Relaxed structures from a DFT study of these cases:
- Ti (P63/mmc)
- pseudomorphic Ti on Au(110)

They can include metastable forms and reference structures, such as a clean host or a free molecule. Learned potentials proposed many of the starting structures, and made any amorphous part.

Whole layers (Au11Ti, net moment 1.6 μB), relaxed in r2SCAN+rVV10 with the first 3 atoms held:
12
Lattice="2.8996 0 0 0 4.1007 0 0 0 36.5" pbc="T T F"
Au 0 0 2
Au 1.45 2.05 3.45
Au 0 0 4.9
Au 1.45 2.05 6.35
Au 0 0 7.813
Au 1.45 2.05 9.253
Au 0 0 10.72
Au 1.45 2.05 12.16
Au 0 0 13.633
Au 1.45 2.05 15.088
Au 0 0 16.694
Ti 1.45 2.05 17.769

Whole layers (Au11Ti, net moment 1.2 μB), relaxed in PBEsol with the first 3 atoms held:
12
Lattice="2.8872 0 0 0 4.0832 0 0 0 36.3441" pbc="T T F"
Au 0 0 1.992
Au 1.444 2.042 3.435
Au 0 0 4.879
Au 1.444 2.042 6.318
Au 0 0 7.775
Au 1.444 2.042 9.206
Au 0 0 10.668
Au 1.444 2.042 12.098
Au 0 0 13.566
Au 1.444 2.042 15.013
Au 0 0 16.607
Ti 1.444 2.042 17.661

Whole layers (Au11Ti, net moment 1.3 μB), relaxed in rev-vdW-DF2 with the first 3 atoms held:
12
Lattice="2.9225 0 0 0 4.133 0 0 0 36.7876" pbc="T T F"
Au 0 0 2.016
Au 1.461 2.067 3.477
Au 0 0 4.938
Au 1.461 2.067 6.397
Au 0 0 7.869
Au 1.461 2.067 9.32
Au 0 0 10.798
Au 1.461 2.067 12.247
Au 0 0 13.732
Au 1.461 2.067 15.197
Au 0 0 16.831
Ti 1.461 2.067 17.867

Whole layers (Au11Ti, net moment 1.5 μB), relaxed in RPBE with the first 3 atoms held:
12
Lattice="2.9686 0 0 0 4.1982 0 0 0 37.368" pbc="T T F"
Au 0 0 2.048
Au 1.484 2.099 3.532
Au 0 0 5.016
Au 1.484 2.099 6.501
Au 0 0 7.996
Au 1.484 2.099 9.472
Au 0 0 10.973
Au 1.484 2.099 12.448
Au 0 0 13.954
Au 1.484 2.099 15.45
Au 0 0 17.131
Ti 1.484 2.099 18.153

Whole layers (Au11Ti2), relaxed in PBEsol with the first 3 atoms held:
13
Lattice="2.8872 0 0 0 4.0832 0 0 0 36.3441" pbc="T T F"
Au 0 0 1.992
Au 1.444 2.042 3.435
Au 0 0 4.879
Au 1.444 2.042 6.318
Au 0 0 7.776
Au 1.444 2.042 9.207
Au 0.001 0 10.669
Au 1.444 2.042 12.1
Au 0.001 0 13.566
Au 1.445 2.042 15.018
Au 0.001 0 16.513
Ti 1.445 2.041 17.834
Ti 0.001 0 19.216

Whole layers (Au11Ti2), relaxed in rev-vdW-DF2 with the first 3 atoms held:
13
Lattice="2.9225 0 0 0 4.133 0 0 0 36.7876" pbc="T T F"
Au 0 0 2.016
Au 1.461 2.067 3.477
Au 0 0 4.938
Au 1.461 2.067 6.397
Au 0 0.001 7.872
Au 1.462 2.067 9.323
Au 0.001 0.001 10.801
Au 1.462 2.068 12.252
Au 0.001 0.002 13.736
Au 1.462 2.068 15.209
Au 0.001 0.002 16.728
Ti 1.461 2.07 18.05
Ti 0 0.003 19.435

Whole layers (Au11Ti2, net moment 1.2 μB), relaxed in RPBE with the first 3 atoms held:
13
Lattice="2.9686 0 0 0 4.1982 0 0 0 37.368" pbc="T T F"
Au 0 0 2.048
Au 1.484 2.099 3.532
Au 0 0 5.016
Au 1.484 2.099 6.501
Au 0 0 7.999
Au 1.484 2.099 9.473
Au 0 0 10.976
Au 1.484 2.099 12.452
Au 0 0 13.958
Au 1.484 2.099 15.463
Au 0 0 17.012
Ti 1.484 2.099 18.329
Ti 0 0 19.759

Whole layers (Au11Ti2, net moment 2.7 μB), relaxed in r2SCAN+rVV10 with the first 3 atoms held:
13
Lattice="2.8996 0 0 0 4.1007 0 0 0 36.5" pbc="T T F"
Au 0 0 2
Au 1.45 2.05 3.45
Au 0 0 4.9
Au 1.45 2.05 6.349
Au 0 0 7.813
Au 1.45 2.05 9.251
Au 0 0 10.722
Au 1.45 2.05 12.158
Au 0 0 13.634
Au 1.45 2.05 15.093
Au 0 0 16.626
Ti 1.45 2.05 17.879
Ti 0 0 19.399

Whole layers (Au11Ti2, net moment 3.4 μB), relaxed in r2SCAN+rVV10 with the first 3 atoms held:
13
Lattice="2.8996 0 0 0 4.1007 0 0 0 36.5" pbc="T T F"
Au 0 0 2
Au 1.45 2.05 3.45
Au 0 0 4.9
Au 1.45 2.05 6.351
Au 0 0 7.814
Au 1.45 2.05 9.254
Au 0 0 10.724
Au 1.45 2.05 12.161
Au 0 0 13.642
Au 1.45 2.05 15.086
Au 0 0 16.693
Ti 1.45 2.05 17.775
Ti 1.45 0 19.423

Whole layers (Au11Ti2), relaxed in r2SCAN+rVV10 with the first 3 atoms held:
13
Lattice="2.8996 0 0 0 4.1007 0 0 0 36.5" pbc="T T F"
Au 0 0 2
Au 1.45 2.05 3.45
Au 0 0 4.9
Au 1.45 2.05 6.348
Au 0 0 7.812
Au 1.45 2.05 9.252
Au 0 0 10.716
Au 1.45 2.05 12.165
Au 0 0 13.611
Au 1.45 2.05 15.118
Au 0 0 16.505
Ti 0 2.05 18.054
Ti 1.45 0 19.096

Whole layers (Au11Ti2, net moment 3.9 μB), relaxed in r2SCAN+rVV10 with the first 3 atoms held:
13
Lattice="2.8996 0 0 0 4.1007 0 0 0 36.5" pbc="T T F"
Au 0 0 2
Au 1.45 2.05 3.45
Au 0 0 4.9
Au 1.45 2.05 6.349
Au 0 0 7.812
Au 1.45 2.05 9.256
Au 0 0 10.716
Au 1.45 2.05 12.173
Au 0 0 13.609
Au 1.45 2.05 15.133
Au 0 0 16.506
Ti 0 2.05 18.002
Ti 0 0 19.713

Whole layers (Au11Ti3), relaxed in PBEsol with the first 3 atoms held:
14
Lattice="2.8872 0 0 0 4.0832 0 0 0 36.3441" pbc="T T F"
Au 0 0 1.991
Au 1.444 2.042 3.435
Au 0 0 4.879
Au 1.443 2.042 6.318
Au 2.886 0 7.774
Au 1.441 2.042 9.206
Au 2.884 0 10.666
Au 1.439 2.042 12.096
Au 2.882 0 13.563
Au 1.437 2.042 15.012
Au 2.88 0 16.546
Ti 1.436 2.042 17.772
Ti 2.879 0 19.334
Ti 1.435 2.042 20.489

Whole layers (Au11Ti3), relaxed in rev-vdW-DF2 with the first 3 atoms held:
14
Lattice="2.9225 0 0 0 4.133 0 0 0 36.7876" pbc="T T F"
Au 0 0 2.016
Au 1.461 2.067 3.477
Au 0 0 4.938
Au 1.46 2.067 6.398
Au 2.92 0 7.871
Au 1.458 2.067 9.323
Au 2.919 0.001 10.8
Au 1.458 2.067 12.251
Au 2.92 0.001 13.735
Au 1.459 2.067 15.206
Au 2.921 0.001 16.767
Ti 1.459 2.067 17.988
Ti 2.919 0.001 19.555
Ti 1.457 2.067 20.709

Whole layers (Au11Ti3), relaxed in RPBE with the first 3 atoms held:
14
Lattice="2.9686 0 0 0 4.1982 0 0 0 37.368" pbc="T T F"
Au 0 0 2.048
Au 1.484 2.099 3.532
Au 0 0 5.016
Au 1.484 2.099 6.501
Au 2.968 0 7.997
Au 1.484 2.099 9.473
Au 2.968 0 10.973
Au 1.484 2.099 12.449
Au 2.968 0 13.954
Au 1.483 2.099 15.459
Au 2.967 0 17.043
Ti 1.483 2.099 18.287
Ti 2.968 0.001 19.864
Ti 1.484 2.1 21.044

Whole layers (Au11Ti3, net moment 0.2 μB), relaxed in r2SCAN+rVV10 with the first 3 atoms held:
14
Lattice="2.8996 0 0 0 4.1007 0 0 0 36.5" pbc="T T F"
Au 0 0 2
Au 1.45 2.05 3.45
Au 0 0 4.9
Au 1.45 2.05 6.349
Au 2.899 0 7.812
Au 1.449 2.05 9.252
Au 2.899 0 10.72
Au 1.449 2.05 12.157
Au 2.898 0 13.632
Au 1.448 2.05 15.092
Au 2.898 0 16.637
Ti 1.448 2.05 17.865
Ti 2.898 0 19.435
Ti 1.448 2.05 20.614

Whole layers (Au11Ti3, net moment 0.2 μB), relaxed in r2SCAN+rVV10 with the first 3 atoms held:
14
Lattice="2.8996 0 0 0 4.1007 0 0 0 36.5" pbc="T T F"
Au 0 0 2
Au 1.45 2.05 3.45
Au 0 0 4.9
Au 1.45 2.051 6.348
Au 0 0.001 7.811
Au 1.45 2.052 9.251
Au 0 0.003 10.718
Au 1.45 2.054 12.156
Au 0 0.005 13.63
Au 1.45 2.056 15.087
Au 0 0.006 16.612
Ti 1.45 2.056 17.898
Ti 0 0.006 19.369
Ti 0 2.056 20.363

Whole layers (Au11Ti3, net moment 1 μB), relaxed in r2SCAN+rVV10 with the first 3 atoms held:
14
Lattice="2.8996 0 0 0 4.1007 0 0 0 36.5" pbc="T T F"
Au 0 0 2
Au 1.45 2.05 3.45
Au 0 0 4.9
Au 1.45 2.051 6.351
Au 0 0.001 7.813
Au 1.45 2.052 9.254
Au 0 0.002 10.723
Au 1.45 2.053 12.162
Au 0 0.003 13.64
Au 1.45 2.053 15.085
Au 0 0.003 16.673
Ti 1.45 2.054 17.831
Ti 1.45 0.004 19.399
Ti 0 2.054 20.533

Whole layers (Au11Ti3, net moment 1.5 μB), relaxed in r2SCAN+rVV10 with the first 3 atoms held:
14
Lattice="2.8996 0 0 0 4.1007 0 0 0 36.5" pbc="T T F"
Au 0 0 2
Au 1.45 2.05 3.45
Au 0 0 4.9
Au 1.45 2.051 6.349
Au 0 0.001 7.815
Au 1.45 2.052 9.252
Au 0 0.003 10.726
Au 1.45 2.054 12.157
Au 0 0.004 13.646
Au 1.45 2.055 15.081
Au 0 0.006 16.7
Ti 1.45 2.056 17.801
Ti 1.45 0.006 19.347
Ti 1.45 2.056 20.887

Whole layers (Au11Ti3), relaxed in r2SCAN+rVV10 with the first 3 atoms held:
14
Lattice="2.8996 0 0 0 4.1007 0 0 0 36.5" pbc="T T F"
Au 0 0 2
Au 1.45 2.05 3.45
Au 0 0 4.9
Au 1.45 2.05 6.348
Au 0 0 7.813
Au 1.45 2.05 9.253
Au 0 0 10.719
Au 1.45 2.051 12.167
Au 0 0 13.617
Au 1.45 2.051 15.12
Au 0 0 16.526
Ti 0 2.051 18.007
Ti 1.45 0 19.328
Ti 0 2.051 20.683

Whole layers (Au11Ti3, net moment 1.7 μB), relaxed in r2SCAN+rVV10 with the first 3 atoms held:
14
Lattice="2.8996 0 0 0 4.1007 0 0 0 36.5" pbc="T T F"
Au 0 0 2
Au 1.45 2.05 3.45
Au 0 0 4.9
Au 1.45 2.049 6.348
Au 0 4.097 7.813
Au 1.45 2.045 9.253
Au 0 4.093 10.719
Au 1.45 2.04 12.167
Au 0 4.088 13.615
Au 1.45 2.036 15.119
Au 0 4.085 16.513
Ti 0 2.034 18.045
Ti 1.45 4.084 19.105
Ti 1.45 2.033 20.674

Whole layers (Au11Ti3, net moment 1.3 μB), relaxed in r2SCAN+rVV10 with the first 3 atoms held:
14
Lattice="2.8996 0 0 0 4.1007 0 0 0 36.5" pbc="T T F"
Au 0 0 2
Au 1.45 2.05 3.45
Au 0 0 4.9
Au 1.45 2.05 6.349
Au 0 0 7.813
Au 1.45 2.05 9.256
Au 0 0 10.72
Au 1.45 2.05 12.172
Au 0 0 13.616
Au 1.45 2.05 15.127
Au 0 0 16.519
Ti 0 2.05 18.033
Ti 0 0 19.581
Ti 1.45 2.05 20.613

Whole layers (Au11Ti3, net moment 0.1 μB), relaxed in r2SCAN+rVV10 with the first 3 atoms held:
14
Lattice="2.8996 0 0 0 4.1007 0 0 0 36.5" pbc="T T F"
Au 0 0 2
Au 1.45 2.05 3.45
Au 0 0 4.9
Au 1.45 2.05 6.349
Au 0 0 7.813
Au 1.45 2.05 9.254
Au 0 0 10.719
Au 1.45 2.05 12.17
Au 0 0 13.615
Au 1.45 2.05 15.127
Au 0 0 16.52
Ti 0 2.05 18.012
Ti 0 0 19.616
Ti 0 2.05 20.748

Whole layers (Au11Ti, net moment 1.5 μB), relaxed in r2SCAN+rVV10 with the first 3 atoms held:
12
Lattice="2.8996 0 0 0 4.1007 0 0 0 36.5" pbc="T T F"
Au 0 0 2
Au 1.45 2.05 3.45
Au 0 0 4.9
Au 1.45 2.05 6.346
Au 0 0 7.799
Au 1.45 2.05 9.239
Au 0 0 10.702
Au 1.45 2.05 12.126
Au 0 0 13.638
Au 1.45 2.05 15.058
Ti 0 0 16.496
Au 1.45 2.05 17.885

Whole layers (Au11Ti), relaxed in PBEsol with the first 3 atoms held:
12
Lattice="2.8872 0 0 0 4.0832 0 0 0 36.3441" pbc="T T F"
Au 0 0 1.992
Au 1.444 2.042 3.435
Au 0 0 4.879
Au 1.444 2.042 6.316
Au 0 0 7.761
Au 1.444 2.042 9.196
Au 0 0 10.65
Au 1.444 2.042 12.07
Au 0 0 13.574
Au 1.444 2.042 14.973
Ti 0 0 16.396
Au 1.444 2.042 17.781

Whole layers (Au11Ti), relaxed in rev-vdW-DF2 with the first 3 atoms held:
12
Lattice="2.9225 0 0 0 4.133 0 0 0 36.7876" pbc="T T F"
Au 0 0 2.016
Au 1.461 2.067 3.477
Au 0 0 4.938
Au 1.461 2.067 6.394
Au 0 0 7.859
Au 1.461 2.067 9.309
Au 0 0 10.784
Au 1.461 2.067 12.22
Au 0 0 13.745
Au 1.461 2.067 15.166
Ti 0 0 16.582
Au 1.461 2.067 18

Whole layers (Au11Ti), relaxed in RPBE with the first 3 atoms held:
12
Lattice="2.9686 0 0 0 4.1982 0 0 0 37.368" pbc="T T F"
Au 0 0 2.048
Au 1.484 2.099 3.532
Au 0 0 5.016
Au 1.484 2.099 6.495
Au 0 0 7.984
Au 1.484 2.099 9.456
Au 0 0 10.959
Au 1.484 2.099 12.411
Au 0 0 13.976
Au 1.484 2.099 15.417
Ti 0 0 16.843
Au 1.484 2.099 18.3
